Relaxed surfaces of Ti6C3O2 (C2/m)

Miller indices refer to the conventional cell with roughly a = 5.3 Å, b = 9.1 Å, c = 5.3 Å, beta = 109.5°. A slab's termination, or an adsorbate's site, needn't be the most stable one. Unless it was free, the lattice is the bulk crystal's, which may come from another functional.

A (131) slab (12 C, 8 O and 24 Ti atoms), relaxed in RPBE:
44
Lattice="6.8607 0 0 2.7472 8.2348 0 0 0 21.3884" pbc="T T F"
O 5.477 2.796 7.346
C 6.844 6.868 7.34
C 2.76 1.379 7.381
C 1.435 4.14 7.378
O 2.756 8.196 7.357
Ti 6.298 4.785 7.525
Ti 4.882 7.662 7.543
Ti 4.765 0.653 7.554
Ti 0.727 2.092 7.557
Ti 3.383 3.297 7.575
Ti 8.772 6.244 7.566
Ti 8.206 4.107 9.548
Ti 2.668 1.375 9.614
C 7.546 2.064 9.619
O 3.423 3.445 9.611
C 6.186 4.805 9.612
O 2.063 6.16 9.612
Ti 6.804 6.8 9.586
C 4.805 7.554 9.606
Ti 2.812 8.234 9.626
Ti 5.57 2.823 9.654
Ti 4.17 5.514 9.694
Ti 7.464 1.982 11.735
Ti 4.75 7.525 11.695
C 6.848 0 11.776
Ti 4.828 0.697 11.841
O 2.75 1.359 11.777
C 5.488 2.741 11.77
Ti 3.505 3.429 11.774
Ti 6.108 4.805 11.762
C 4.115 5.485 11.782
Ti 2.116 6.239 11.802
O 6.857 6.88 11.776
Ti 2.789 1.508 13.814
Ti 5.446 2.712 13.831
Ti 1.408 4.151 13.834
Ti 4.039 5.377 13.845
Ti 7.009 6.795 13.823
Ti 6.736 0.019 13.864
C 4.738 0.664 14.011
O 0.696 2.009 14.043
C 3.413 3.425 14.008
O 6.164 4.843 14.031
C 2.077 6.172 14.049

A (131) slab with CO added as an adsorbate (13 C, 9 O and 24 Ti atoms), relaxed in RPBE with the first 22 atoms held:
46
Lattice="6.8607 0 0 2.7472 8.2348 0 0 0 21.3884" pbc="T T F"
C 2.76 1.379 6.131
O 5.477 2.796 6.096
C 1.435 4.14 6.128
C 6.844 6.868 6.09
O 2.756 8.196 6.107
Ti 4.765 0.653 6.304
Ti 0.727 2.092 6.307
Ti 3.383 3.297 6.325
Ti 6.298 4.785 6.275
Ti 8.772 6.244 6.316
Ti 4.882 7.662 6.293
Ti 8.206 4.107 8.298
Ti 6.804 6.8 8.336
Ti 2.668 1.375 8.364
C 7.546 2.064 8.369
Ti 5.57 2.823 8.404
O 3.423 3.445 8.361
C 6.186 4.805 8.362
Ti 4.17 5.514 8.444
O 2.063 6.16 8.362
C 4.805 7.554 8.356
Ti 2.812 8.234 8.376
Ti 7.457 1.982 10.49
C 5.49 2.745 10.515
Ti 3.503 3.423 10.536
Ti 6.09 4.802 10.505
C 4.111 5.488 10.529
Ti 2.122 6.231 10.537
O 6.866 6.885 10.516
Ti 4.741 7.542 10.52
C 9.591 8.23 10.54
Ti 4.845 0.71 10.577
O 2.752 1.368 10.57
O 7.526 2.239 12.593
Ti 5.438 2.729 12.557
Ti 1.47 4.157 12.6
Ti 4.082 5.444 12.584
Ti 6.925 6.856 12.556
C 4.808 0.671 12.733
Ti 2.807 1.375 12.655
O 6.217 4.759 12.669
Ti 9.573 8.165 12.667
C 3.424 3.398 12.768
C 2.062 6.158 12.768
C 4.869 7.472 12.926
O 1.668 0.173 13.88
